Relaxed structures from a DFT study of these cases:
- a 2-atom Ag cluster on Si(100)-(2×1), with one H on each dimer atom
- a single Ag adatom on Si(100)-(2×1), with one H on each dimer atom
- a 3-atom Ag cluster on Si(100)-(2×1), with one H on each dimer atom
- a 4-atom Ag cluster on Si(100)-(2×1), with one H on each dimer atom
- a 5-atom Ag cluster on Si(100)-(2×1), with one H on each dimer atom
- a 6-atom Ag cluster on Si(100)-(2×1), with one H on each dimer atom

They can include metastable forms and reference structures, such as a clean host or a free molecule. Learned potentials proposed many of the starting structures, and made any amorphous part.

A slab (Ag6H24Si56), relaxed in r2SCAN+rVV10 with the first 32 atoms held:
86
Lattice="10.8715 0 0 0 10.8715 0 0 0 28.8" pbc="T T F"
H 0.804 0.807 2.006
H 6.238 0.805 2
H 1.911 1.913 2.006
H 7.349 1.916 2
H 3.522 3.525 2.006
H 8.956 3.523 2
H 4.629 4.631 2.006
H 10.066 4.633 2
H 0.802 6.241 2
H 6.24 6.243 2.006
H 7.347 7.349 2.006
H 1.913 7.351 2
H 3.52 8.959 2
H 8.958 8.961 2.006
H 4.631 10.069 2
H 10.064 10.067 2.006
Si -0.001 0.001 2.928
Si 5.434 0.001 2.928
Si 2.716 2.719 2.928
Si 8.152 2.719 2.928
Si -0.001 5.437 2.928
Si 5.434 5.437 2.928
Si 2.716 8.155 2.928
Si 8.152 8.155 2.928
Si 4.076 1.36 4.287
Si 9.511 1.36 4.287
Si 1.358 4.078 4.287
Si 6.793 4.078 4.287
Si 4.076 6.796 4.287
Si 9.511 6.796 4.287
Si 1.358 9.514 4.287
Si 6.793 9.514 4.287
Si 8.125 0.022 5.647
Si 5.454 2.69 5.645
Si 10.851 2.741 5.649
Si 8.171 5.418 5.641
Si 2.696 5.456 5.649
Si 0.025 8.133 5.641
Si 5.412 8.184 5.648
Si 2.74 10.854 5.647
Si 1.368 1.364 6.929
Si 4.078 4.069 6.923
Si 6.795 6.802 6.918
Si 9.51 9.509 6.911
Si 6.772 1.343 7.088
Si 9.506 4.08 7.074
Si 1.366 6.806 7.08
Si 4.079 9.528 7.088
Si 10.865 0 8.225
Si 5.425 5.449 8.227
Si 8.161 8.152 8.237
Si 2.728 2.715 8.263
Si 8.127 2.718 8.459
Si 10.864 5.451 8.464
Si 2.733 8.165 8.485
Si 5.434 10.857 8.534
Si 9.561 1.298 9.69
Si 1.421 4.03 9.705
Si 6.736 4.176 9.7
Si 4.183 6.758 9.723
Si 9.436 6.861 9.719
Si 1.275 9.578 9.717
Si 4.01 1.429 9.81
Si 6.842 9.37 9.753
Si 2.112 0.552 10.917
Si 0.437 2.271 10.91
Si 4.909 3.33 10.918
Si 3.182 5.002 10.928
Si 7.644 5.949 10.948
Si 10.381 8.639 10.945
Si 8.7 10.345 10.899
Si 5.911 7.599 11.095
H 0.073 2.619 12.315
H 2.834 5.354 12.338
H 8.073 5.503 12.309
H 10.751 8.292 12.349
H 8.396 10.76 12.344
H 2.176 0.297 12.444
H 5.317 3.104 12.392
Ag 6.572 9.726 12.458
Ag 5.13 1.16 12.609
Ag 3.451 9.874 12.86
Ag 4.934 7.749 13.418
H 3.189 8.278 13.712
Ag 7.22 8.295 14.826
Ag 5.424 10.304 14.801

A slab (Ag6H24Si56), relaxed in r2SCAN+rVV10 with the first 32 atoms held:
86
Lattice="10.8715 0 0 0 10.8715 0 0 0 28.8" pbc="T T F"
H 0.804 0.807 2.006
H 6.238 0.805 2
H 1.911 1.913 2.006
H 7.349 1.916 2
H 3.522 3.525 2.006
H 8.956 3.523 2
H 4.629 4.631 2.006
H 10.066 4.633 2
H 0.802 6.241 2
H 6.24 6.243 2.006
H 7.347 7.349 2.006
H 1.913 7.351 2
H 3.52 8.959 2
H 8.958 8.961 2.006
H 4.631 10.069 2
H 10.064 10.067 2.006
Si -0.001 0.001 2.928
Si 5.434 0.001 2.928
Si 2.716 2.719 2.928
Si 8.152 2.719 2.928
Si -0.001 5.437 2.928
Si 5.434 5.437 2.928
Si 2.716 8.155 2.928
Si 8.152 8.155 2.928
Si 4.076 1.36 4.287
Si 9.511 1.36 4.287
Si 1.358 4.078 4.287
Si 6.793 4.078 4.287
Si 4.076 6.796 4.287
Si 9.511 6.796 4.287
Si 1.358 9.514 4.287
Si 6.793 9.514 4.287
Si 8.133 0.009 5.647
Si 5.449 2.697 5.647
Si 10.864 2.73 5.634
Si 8.164 5.428 5.632
Si 2.704 5.459 5.643
Si 0.02 8.14 5.643
Si 2.734 10.853 5.649
Si 5.408 8.179 5.651
Si 1.369 1.364 6.944
Si 4.067 4.07 6.938
Si 6.801 6.814 6.934
Si 9.507 9.503 6.942
Si 9.534 4.1 7.02
Si 6.771 1.333 7.069
Si 1.379 6.816 7.06
Si 4.055 9.505 7.092
Si 5.45 5.43 8.233
Si 0.008 10.862 8.25
Si 2.7 2.741 8.288
Si 8.197 8.11 8.286
Si 8.176 2.716 8.371
Si 0.026 5.454 8.413
Si 2.703 8.164 8.525
Si 5.401 10.851 8.498
Si 6.803 4.126 9.636
Si 9.577 1.345 9.655
Si 4.157 6.709 9.747
Si 6.867 9.439 9.726
Si 3.993 1.416 9.776
Si 1.388 4.086 9.788
Si 9.564 6.823 9.809
Si 1.272 9.601 9.809
Si 0.42 2.294 10.931
Si 5.025 3.251 10.856
Si 3.29 4.851 10.941
Si 7.785 5.816 10.918
Si 6.104 7.471 10.883
Si 8.642 10.473 10.89
Si 2.103 0.604 10.956
Si 10.263 8.745 10.952
Ag 0.375 5.722 11.594
H 0.017 2.598 12.338
H 8.035 5.43 12.34
Ag 3.775 7.174 12.329
Ag 6.191 9.729 12.287
H 8.31 10.821 12.324
H 5.417 3.058 12.353
H 3.113 5.069 12.436
H 5.884 7.642 12.425
H 2.277 0.381 12.463
Ag 5.039 1.181 12.482
H 10.359 8.541 12.486
Ag 1.362 8.101 12.597
Ag 3.547 9.785 12.853

A slab (Ag6H24Si56), relaxed in r2SCAN+rVV10 with the first 32 atoms held:
86
Lattice="10.8715 0 0 0 10.8715 0 0 0 28.8" pbc="T T F"
H 0.804 0.807 2.006
H 6.238 0.805 2
H 1.911 1.913 2.006
H 7.349 1.916 2
H 3.522 3.525 2.006
H 8.956 3.523 2
H 4.629 4.631 2.006
H 10.066 4.633 2
H 0.802 6.241 2
H 6.24 6.243 2.006
H 7.347 7.349 2.006
H 1.913 7.351 2
H 3.52 8.959 2
H 8.958 8.961 2.006
H 4.631 10.069 2
H 10.064 10.067 2.006
Si -0.001 0.001 2.928
Si 5.434 0.001 2.928
Si 2.716 2.719 2.928
Si 8.152 2.719 2.928
Si -0.001 5.437 2.928
Si 5.434 5.437 2.928
Si 2.716 8.155 2.928
Si 8.152 8.155 2.928
Si 4.076 1.36 4.287
Si 9.511 1.36 4.287
Si 1.358 4.078 4.287
Si 6.793 4.078 4.287
Si 4.076 6.796 4.287
Si 9.511 6.796 4.287
Si 1.358 9.514 4.287
Si 6.793 9.514 4.287
Si 8.137 0.025 5.647
Si 5.459 2.703 5.646
Si 2.698 5.446 5.648
Si 0.012 8.135 5.648
Si 5.43 8.164 5.631
Si 2.726 10.865 5.628
Si 10.844 2.742 5.652
Si 8.17 5.415 5.65
Si 1.366 1.377 6.936
Si 4.075 4.069 6.944
Si 6.807 6.801 6.944
Si 9.504 9.511 6.943
Si 4.102 9.539 7.007
Si 6.814 1.38 7.071
Si 9.487 4.064 7.096
Si 1.337 6.772 7.07
Si 0.013 -0.001 8.245
Si 2.768 2.672 8.285
Si 5.44 5.436 8.254
Si 8.132 8.183 8.288
Si 5.457 0.014 8.417
Si 2.747 8.166 8.361
Si 8.139 2.723 8.543
Si 10.839 5.412 8.493
Si 1.389 9.579 9.638
Si 1.428 3.993 9.72
Si 4.145 6.805 9.655
Si 9.608 1.279 9.776
Si 4.131 1.394 9.815
Si 6.71 4.184 9.811
Si 9.435 6.856 9.768
Si 6.828 9.531 9.796
Si 2.343 0.408 10.933
Si 0.65 2.066 10.928
Si 4.817 3.327 10.947
Si 3.204 5.053 10.87
Si 5.863 7.743 10.943
Si 10.501 8.671 10.854
Si 8.752 10.248 10.932
Si 7.547 6.057 10.966
Ag 6.09 0.584 11.504
Ag 8.844 1.602 12.341
Ag 0.906 4.406 12.307
H 2.865 5.381 12.323
H 5.451 8.056 12.344
H 2.621 10.87 12.343
H 0.396 2.281 12.427
H 7.77 5.768 12.444
H 0.001 8.457 12.352
H 4.835 3.148 12.5
Ag 10.376 6.597 12.476
H 8.596 10.407 12.453
Ag 6.718 3.027 12.745
Ag 9.159 4.217 12.946

A slab (Ag6H24Si56), relaxed in r2SCAN+rVV10 with the first 32 atoms held:
86
Lattice="10.8715 0 0 0 10.8715 0 0 0 28.8" pbc="T T F"
H 0.804 0.807 2.006
H 6.238 0.805 2
H 1.911 1.913 2.006
H 7.349 1.916 2
H 3.522 3.525 2.006
H 8.956 3.523 2
H 4.629 4.631 2.006
H 10.066 4.633 2
H 0.802 6.241 2
H 6.24 6.243 2.006
H 7.347 7.349 2.006
H 1.913 7.351 2
H 3.52 8.959 2
H 8.958 8.961 2.006
H 4.631 10.069 2
H 10.064 10.067 2.006
Si -0.001 0.001 2.928
Si 5.434 0.001 2.928
Si 2.716 2.719 2.928
Si 8.152 2.719 2.928
Si -0.001 5.437 2.928
Si 5.434 5.437 2.928
Si 2.716 8.155 2.928
Si 8.152 8.155 2.928
Si 4.076 1.36 4.287
Si 9.511 1.36 4.287
Si 1.358 4.078 4.287
Si 6.793 4.078 4.287
Si 4.076 6.796 4.287
Si 9.511 6.796 4.287
Si 1.358 9.514 4.287
Si 6.793 9.514 4.287
Si 8.128 0.016 5.634
Si 5.447 2.695 5.636
Si 10.852 2.739 5.647
Si 8.172 5.418 5.645
Si 2.703 5.461 5.645
Si 0.026 8.139 5.644
Si 5.412 8.176 5.648
Si 2.737 10.853 5.648
Si 1.371 1.372 6.937
Si 4.069 4.069 6.923
Si 6.802 6.805 6.931
Si 9.506 9.511 6.915
Si 6.753 1.32 7.052
Si 9.504 4.072 7.078
Si 1.375 6.809 7.083
Si 4.077 9.517 7.082
Si 10.846 0.022 8.225
Si 5.454 5.411 8.226
Si 2.742 2.708 8.274
Si 8.145 8.177 8.253
Si 8.107 2.674 8.42
Si 0.015 5.455 8.445
Si 2.737 8.176 8.514
Si 5.409 10.853 8.515
Si 9.51 1.274 9.688
Si 1.409 4.02 9.693
Si 6.705 4.075 9.689
Si 9.457 6.86 9.685
Si 3.972 1.369 9.845
Si 4.193 6.655 9.775
Si 6.823 9.415 9.806
Si 1.21 9.624 9.77
Si 0.335 2.325 10.896
Si 7.757 5.785 10.875
Si 2.026 0.639 10.972
Si 4.931 3.198 10.989
Si 3.201 4.887 10.957
Si 6.089 7.497 10.961
Si 10.314 8.646 10.963
Ag 3.473 8.915 10.964
Si 8.625 10.368 10.972
Ag 5.208 0.024 11.874
H 10.813 2.734 12.279
H 8.155 5.405 12.265
H 5.349 2.91 12.397
H 2.801 5.331 12.366
H 10.729 8.265 12.354
H 8.293 10.78 12.371
H 2.137 0.61 12.525
H 6.269 7.564 12.534
Ag 2.457 7.343 12.99
Ag 4.957 8.496 13.317
Ag 2.84 10.023 13.464
Ag 5.17 10.84 14.655

A slab (Ag6H24Si56), relaxed in r2SCAN+rVV10 with the first 32 atoms held:
86
Lattice="10.8715 0 0 0 10.8715 0 0 0 28.8" pbc="T T F"
H 0.804 0.807 2.006
H 6.238 0.805 2
H 1.911 1.913 2.006
H 7.349 1.916 2
H 3.522 3.525 2.006
H 8.956 3.523 2
H 4.629 4.631 2.006
H 10.066 4.633 2
H 0.802 6.241 2
H 6.24 6.243 2.006
H 7.347 7.349 2.006
H 1.913 7.351 2
H 3.52 8.959 2
H 8.958 8.961 2.006
H 4.631 10.069 2
H 10.064 10.067 2.006
Si -0.001 0.001 2.928
Si 5.434 0.001 2.928
Si 2.716 2.719 2.928
Si 8.152 2.719 2.928
Si -0.001 5.437 2.928
Si 5.434 5.437 2.928
Si 2.716 8.155 2.928
Si 8.152 8.155 2.928
Si 4.076 1.36 4.287
Si 9.511 1.36 4.287
Si 1.358 4.078 4.287
Si 6.793 4.078 4.287
Si 4.076 6.796 4.287
Si 9.511 6.796 4.287
Si 1.358 9.514 4.287
Si 6.793 9.514 4.287
Si 8.135 0.02 5.648
Si 5.454 2.7 5.645
Si 10.856 2.743 5.645
Si 8.18 5.421 5.644
Si 2.694 5.458 5.647
Si 0.019 8.135 5.648
Si 5.411 8.17 5.633
Si 2.729 10.85 5.636
Si 1.35 1.35 6.925
Si 4.083 4.087 6.932
Si 6.788 6.793 6.915
Si 9.526 9.525 6.939
Si 4.034 9.473 7.049
Si 6.786 1.353 7.078
Si 9.529 4.091 7.083
Si 1.36 6.799 7.081
Si 2.733 2.695 8.228
Si 8.129 8.175 8.226
Si 5.426 5.46 8.253
Si 0.027 10.857 8.279
Si 8.168 2.737 8.446
Si 5.388 10.827 8.418
Si 0.019 5.459 8.516
Si 2.691 8.137 8.514
Si 9.56 1.3 9.693
Si 3.985 1.357 9.688
Si 6.738 4.142 9.686
Si 6.79 9.427 9.688
Si 1.472 3.94 9.781
Si 4.105 6.698 9.804
Si 9.361 6.904 9.772
Si 1.254 9.513 9.858
Si 5.04 3.064 10.875
Ag 0.787 6.24 10.95
Si 8.481 10.481 10.899
Si 2.214 0.479 10.991
Si 0.482 2.166 10.956
Si 3.375 4.778 10.961
Si 7.592 5.93 10.964
Si 5.904 7.651 10.972
Si 10.167 8.794 10.977
Ag 2.461 8.238 11.92
H 8.088 0.02 12.281
H 5.435 2.687 12.266
H 2.635 0.205 12.403
H 0.08 2.595 12.375
H 8.002 5.552 12.356
H 5.571 8.063 12.371
H 3.544 4.848 12.532
H 10.277 8.736 12.527
Ag 10.665 4.575 12.925
Ag 2.253 5.815 13.31
Ag 0.07 7.248 13.472
Ag 2.365 8.132 14.695

A slab (Ag6H24Si56), relaxed in r2SCAN+rVV10 with the first 32 atoms held:
86
Lattice="10.8715 0 0 0 10.8715 0 0 0 28.8" pbc="T T F"
H 0.804 0.807 2.006
H 6.238 0.805 2
H 1.911 1.913 2.006
H 7.349 1.916 2
H 3.522 3.525 2.006
H 8.956 3.523 2
H 4.629 4.631 2.006
H 10.066 4.633 2
H 0.802 6.241 2
H 6.24 6.243 2.006
H 7.347 7.349 2.006
H 1.913 7.351 2
H 3.52 8.959 2
H 8.958 8.961 2.006
H 4.631 10.069 2
H 10.064 10.067 2.006
Si -0.001 0.001 2.928
Si 5.434 0.001 2.928
Si 2.716 2.719 2.928
Si 8.152 2.719 2.928
Si -0.001 5.437 2.928
Si 5.434 5.437 2.928
Si 2.716 8.155 2.928
Si 8.152 8.155 2.928
Si 4.076 1.36 4.287
Si 9.511 1.36 4.287
Si 1.358 4.078 4.287
Si 6.793 4.078 4.287
Si 4.076 6.796 4.287
Si 9.511 6.796 4.287
Si 1.358 9.514 4.287
Si 6.793 9.514 4.287
Si 8.124 0.022 5.645
Si 5.454 2.69 5.643
Si 10.851 2.741 5.646
Si 8.17 5.419 5.64
Si 2.696 5.455 5.646
Si 0.025 8.133 5.639
Si 5.412 8.184 5.646
Si 2.742 10.852 5.643
Si 1.37 1.364 6.926
Si 4.077 4.067 6.923
Si 6.795 6.804 6.92
Si 9.511 9.51 6.911
Si 6.771 1.342 7.088
Si 9.506 4.08 7.072
Si 1.365 6.804 7.078
Si 4.08 9.528 7.087
Si 10.867 0.002 8.218
Si 5.423 5.45 8.223
Si 8.161 8.155 8.239
Si 2.73 2.713 8.261
Si 8.127 2.718 8.453
Si 10.865 5.449 8.46
Si 2.733 8.164 8.476
Si 5.434 10.857 8.532
Si 9.564 1.295 9.683
Si 1.422 4.026 9.703
Si 6.73 4.176 9.695
Si 4.183 6.755 9.718
Si 9.437 6.863 9.721
Si 1.275 9.582 9.709
Si 4.008 1.43 9.814
Si 6.845 9.37 9.754
Si 2.109 0.551 10.914
Si 0.437 2.268 10.904
Si 4.905 3.337 10.914
Si 3.178 5.003 10.923
Si 7.644 5.945 10.941
Si 10.387 8.639 10.939
Si 8.716 10.346 10.894
Si 5.917 7.585 11.074
H 0.071 2.615 12.309
H 2.831 5.355 12.332
H 8.066 5.503 12.305
H 10.756 8.298 12.344
H 8.427 10.765 12.341
H 2.152 0.28 12.441
H 5.325 3.12 12.387
Ag 6.584 9.742 12.396
Ag 5.125 1.175 12.536
Ag 3.456 9.893 12.84
Ag 4.946 7.768 13.388
H 3.208 8.298 13.703
Ag 5.462 10.342 14.741
Ag 7.255 8.325 14.76

A slab (Ag6H24Si56), relaxed in PBEsol with the first 32 atoms held:
86
Lattice="10.8715 0 0 0 10.8715 0 0 0 28.8" pbc="T T F"
H 0.804 0.807 2.006
H 6.238 0.805 2
H 1.911 1.913 2.006
H 7.349 1.916 2
H 3.522 3.525 2.006
H 8.956 3.523 2
H 4.629 4.631 2.006
H 10.066 4.633 2
H 0.802 6.241 2
H 6.24 6.243 2.006
H 7.347 7.349 2.006
H 1.913 7.351 2
H 3.52 8.959 2
H 8.958 8.961 2.006
H 4.631 10.069 2
H 10.064 10.067 2.006
Si -0.001 0.001 2.928
Si 5.434 0.001 2.928
Si 2.716 2.719 2.928
Si 8.152 2.719 2.928
Si -0.001 5.437 2.928
Si 5.434 5.437 2.928
Si 2.716 8.155 2.928
Si 8.152 8.155 2.928
Si 4.076 1.36 4.287
Si 9.511 1.36 4.287
Si 1.358 4.078 4.287
Si 6.793 4.078 4.287
Si 4.076 6.796 4.287
Si 9.511 6.796 4.287
Si 1.358 9.514 4.287
Si 6.793 9.514 4.287
Si 8.134 0.009 5.645
Si 5.45 2.697 5.642
Si 10.866 2.727 5.631
Si 8.164 5.427 5.627
Si 2.704 5.46 5.639
Si 0.018 8.141 5.639
Si 5.407 8.181 5.645
Si 2.73 10.858 5.646
Si 4.067 4.07 6.931
Si 6.804 6.815 6.923
Si 9.508 9.503 6.941
Si 1.366 1.365 6.95
Si 9.533 4.095 7.008
Si 1.377 6.817 7.048
Si 6.772 1.333 7.061
Si 4.05 9.507 7.076
Si 5.459 5.426 8.219
Si 2.703 2.746 8.289
Si 8.204 8.099 8.28
Si 0.011 10.854 8.258
Si 8.184 2.71 8.362
Si 0.028 5.447 8.396
Si 2.697 8.169 8.505
Si 5.397 10.854 8.476
Si 6.816 4.13 9.619
Si 9.579 1.342 9.657
Si 4.154 6.714 9.704
Si 6.864 9.441 9.689
Si 4.004 1.419 9.763
Si 1.386 4.084 9.782
Si 9.57 6.812 9.795
Si 1.281 9.59 9.816
Si 5.027 3.28 10.831
Si 2.116 0.603 10.947
Si 0.43 2.286 10.926
Si 3.291 4.873 10.925
Si 7.784 5.821 10.904
Si 6.102 7.468 10.851
Si 10.246 8.742 10.932
Si 8.629 10.466 10.878
Ag 0.431 5.762 11.487
Ag 3.796 7.18 12.239
Ag 6.215 9.716 12.188
Ag 5.049 1.178 12.279
H 0.031 2.593 12.345
H 5.423 3.036 12.346
H 8.03 5.436 12.338
H 8.258 10.783 12.33
H 3.162 5.148 12.439
H 5.849 7.659 12.419
Ag 1.386 8.162 12.428
H 2.272 0.392 12.49
H 10.389 8.518 12.486
Ag 3.549 9.823 12.629

A slab (Ag6H24Si56), relaxed in rev-vdW-DF2 with the first 32 atoms held:
86
Lattice="10.8715 0 0 0 10.8715 0 0 0 28.8" pbc="T T F"
H 0.804 0.807 2.006
H 6.238 0.805 2
H 1.911 1.913 2.006
H 7.349 1.916 2
H 3.522 3.525 2.006
H 8.956 3.523 2
H 4.629 4.631 2.006
H 10.066 4.633 2
H 0.802 6.241 2
H 6.24 6.243 2.006
H 7.347 7.349 2.006
H 1.913 7.351 2
H 3.52 8.959 2
H 8.958 8.961 2.006
H 4.631 10.069 2
H 10.064 10.067 2.006
Si -0.001 0.001 2.928
Si 5.434 0.001 2.928
Si 2.716 2.719 2.928
Si 8.152 2.719 2.928
Si -0.001 5.437 2.928
Si 5.434 5.437 2.928
Si 2.716 8.155 2.928
Si 8.152 8.155 2.928
Si 4.076 1.36 4.287
Si 9.511 1.36 4.287
Si 1.358 4.078 4.287
Si 6.793 4.078 4.287
Si 4.076 6.796 4.287
Si 9.511 6.796 4.287
Si 1.358 9.514 4.287
Si 6.793 9.514 4.287
Si 10.866 2.729 5.644
Si 8.162 5.431 5.642
Si 8.133 0.008 5.657
Si 5.447 2.698 5.657
Si 2.705 5.458 5.653
Si 0.019 8.141 5.652
Si 5.408 8.18 5.661
Si 2.735 10.854 5.658
Si 1.371 1.363 6.963
Si 4.063 4.067 6.96
Si 9.535 4.102 7.033
Si 6.8 6.817 6.955
Si 9.506 9.501 6.962
Si 6.767 1.33 7.084
Si 1.38 6.818 7.076
Si 4.054 9.505 7.109
Si 2.696 2.74 8.323
Si 5.445 5.433 8.26
Si 8.2 8.106 8.32
Si 0.012 10.857 8.276
Si 8.176 2.716 8.385
Si 0.028 5.456 8.441
Si 5.397 10.851 8.527
Si 2.702 8.163 8.553
Si 9.577 1.349 9.676
Si 6.807 4.125 9.659
Si 3.994 1.413 9.817
Si 1.38 4.088 9.829
Si 4.151 6.711 9.787
Si 9.567 6.819 9.848
Si 6.865 9.441 9.763
Si 1.275 9.596 9.848
Si 5.03 3.251 10.89
Si 6.102 7.472 10.925
Si 8.641 10.483 10.925
Si 2.103 0.602 11.001
Si 0.412 2.293 10.973
Si 3.285 4.848 10.985
Si 7.786 5.808 10.958
Si 10.261 8.745 10.994
Ag 0.343 5.692 11.686
H 10.868 2.584 12.389
H 5.433 3.086 12.401
H 8.022 5.414 12.389
Ag 3.769 7.167 12.407
Ag 6.204 9.73 12.36
H 8.329 10.842 12.37
H 2.253 0.387 12.524
H 3.123 5.055 12.494
H 5.893 7.628 12.483
H 10.338 8.546 12.543
Ag 5.06 1.207 12.564
Ag 1.337 8.097 12.695
Ag 3.539 9.802 12.93

A slab (Ag6H24Si56), relaxed in PBEsol with the first 32 atoms held:
86
Lattice="10.8715 0 0 0 10.8715 0 0 0 28.8" pbc="T T F"
H 0.804 0.807 2.006
H 6.238 0.805 2
H 1.911 1.913 2.006
H 7.349 1.916 2
H 3.522 3.525 2.006
H 8.956 3.523 2
H 4.629 4.631 2.006
H 10.066 4.633 2
H 0.802 6.241 2
H 6.24 6.243 2.006
H 7.347 7.349 2.006
H 1.913 7.351 2
H 3.52 8.959 2
H 8.958 8.961 2.006
H 4.631 10.069 2
H 10.064 10.067 2.006
Si -0.001 0.001 2.928
Si 5.434 0.001 2.928
Si 2.716 2.719 2.928
Si 8.152 2.719 2.928
Si -0.001 5.437 2.928
Si 5.434 5.437 2.928
Si 2.716 8.155 2.928
Si 8.152 8.155 2.928
Si 4.076 1.36 4.287
Si 9.511 1.36 4.287
Si 1.358 4.078 4.287
Si 6.793 4.078 4.287
Si 4.076 6.796 4.287
Si 9.511 6.796 4.287
Si 1.358 9.514 4.287
Si 6.793 9.514 4.287
Si 8.127 0.016 5.63
Si 5.449 2.693 5.633
Si 10.85 2.741 5.644
Si 8.173 5.417 5.643
Si 2.702 5.46 5.641
Si 0.025 8.138 5.641
Si 5.415 8.175 5.641
Si 2.736 10.856 5.641
Si 1.373 1.377 6.93
Si 4.069 4.067 6.917
Si 6.807 6.81 6.926
Si 9.505 9.511 6.909
Si 6.749 1.315 7.047
Si 9.498 4.067 7.076
Si 1.366 6.798 7.074
Si 4.081 9.521 7.062
Si 10.845 0.029 8.211
Si 5.461 5.408 8.212
Si 2.742 2.71 8.273
Si 8.14 8.186 8.254
Si 8.103 2.668 8.416
Si 0.006 5.448 8.441
Si 2.737 8.175 8.474
Si 5.404 10.851 8.51
Si 9.507 1.266 9.68
Si 1.398 4.012 9.688
Si 6.696 4.068 9.681
Si 9.448 6.856 9.673
Si 1.2 9.617 9.743
Si 3.96 1.363 9.838
Si 4.192 6.645 9.751
Si 6.81 9.416 9.811
Ag 3.51 8.943 10.804
Si 0.339 2.303 10.887
Si 3.189 4.892 10.939
Si 7.747 5.782 10.861
Si 10.316 8.637 10.943
Si 2.023 0.612 10.97
Si 4.916 3.199 10.979
Si 6.081 7.487 10.954
Si 8.63 10.357 10.961
Ag 5.258 0.042 11.748
H 10.818 2.714 12.281
H 8.148 5.402 12.263
H 10.77 8.259 12.338
H 5.334 2.92 12.402
H 2.782 5.373 12.368
H 8.313 10.773 12.375
H 2.095 0.657 12.567
H 6.331 7.521 12.569
Ag 2.537 7.317 12.799
Ag 4.997 8.509 13.136
Ag 2.868 10.032 13.237
Ag 5.142 10.807 14.527

A slab (Ag6H24Si56), relaxed in rev-vdW-DF2 with the first 32 atoms held:
86
Lattice="10.8715 0 0 0 10.8715 0 0 0 28.8" pbc="T T F"
H 0.804 0.807 2.006
H 6.238 0.805 2
H 1.911 1.913 2.006
H 7.349 1.916 2
H 3.522 3.525 2.006
H 8.956 3.523 2
H 4.629 4.631 2.006
H 10.066 4.633 2
H 0.802 6.241 2
H 6.24 6.243 2.006
H 7.347 7.349 2.006
H 1.913 7.351 2
H 3.52 8.959 2
H 8.958 8.961 2.006
H 4.631 10.069 2
H 10.064 10.067 2.006
Si -0.001 0.001 2.928
Si 5.434 0.001 2.928
Si 2.716 2.719 2.928
Si 8.152 2.719 2.928
Si -0.001 5.437 2.928
Si 5.434 5.437 2.928
Si 2.716 8.155 2.928
Si 8.152 8.155 2.928
Si 4.076 1.36 4.287
Si 9.511 1.36 4.287
Si 1.358 4.078 4.287
Si 6.793 4.078 4.287
Si 4.076 6.796 4.287
Si 9.511 6.796 4.287
Si 1.358 9.514 4.287
Si 6.793 9.514 4.287
Si 8.129 0.015 5.643
Si 5.447 2.696 5.645
Si 10.854 2.737 5.657
Si 8.171 5.419 5.655
Si 2.703 5.462 5.654
Si 0.026 8.139 5.654
Si 5.411 8.176 5.659
Si 2.737 10.852 5.66
Si 4.069 4.07 6.942
Si 9.507 9.511 6.937
Si 1.373 1.372 6.958
Si 6.802 6.808 6.951
Si 6.751 1.317 7.067
Si 9.505 4.072 7.093
Si 1.377 6.811 7.1
Si 4.076 9.516 7.105
Si 10.849 0.021 8.255
Si 2.746 2.706 8.304
Si 5.453 5.415 8.253
Si 8.142 8.181 8.286
Si 8.107 2.673 8.439
Si 0.017 5.456 8.467
Si 2.737 8.177 8.549
Si 5.408 10.853 8.543
Si 9.508 1.277 9.721
Si 1.41 4.024 9.727
Si 6.708 4.074 9.718
Si 9.46 6.86 9.717
Si 4.185 6.659 9.812
Si 6.82 9.421 9.85
Si 1.215 9.618 9.811
Si 3.978 1.368 9.884
Si 0.329 2.334 10.94
Si 7.767 5.776 10.917
Si 2.025 0.643 11.008
Si 4.937 3.199 11.031
Si 3.2 4.889 11.005
Si 6.089 7.488 10.996
Si 10.313 8.645 11.009
Si 8.626 10.375 11.019
Ag 3.458 8.899 11.091
Ag 5.233 0.02 11.962
H 10.803 2.745 12.332
H 8.169 5.39 12.314
H 5.367 2.917 12.447
H 2.803 5.342 12.415
H 10.722 8.259 12.409
H 8.301 10.795 12.427
H 2.128 0.588 12.569
H 6.222 7.534 12.58
Ag 2.432 7.389 13.223
Ag 4.982 8.504 13.457
Ag 2.88 10.086 13.619
Ag 5.248 10.867 14.798
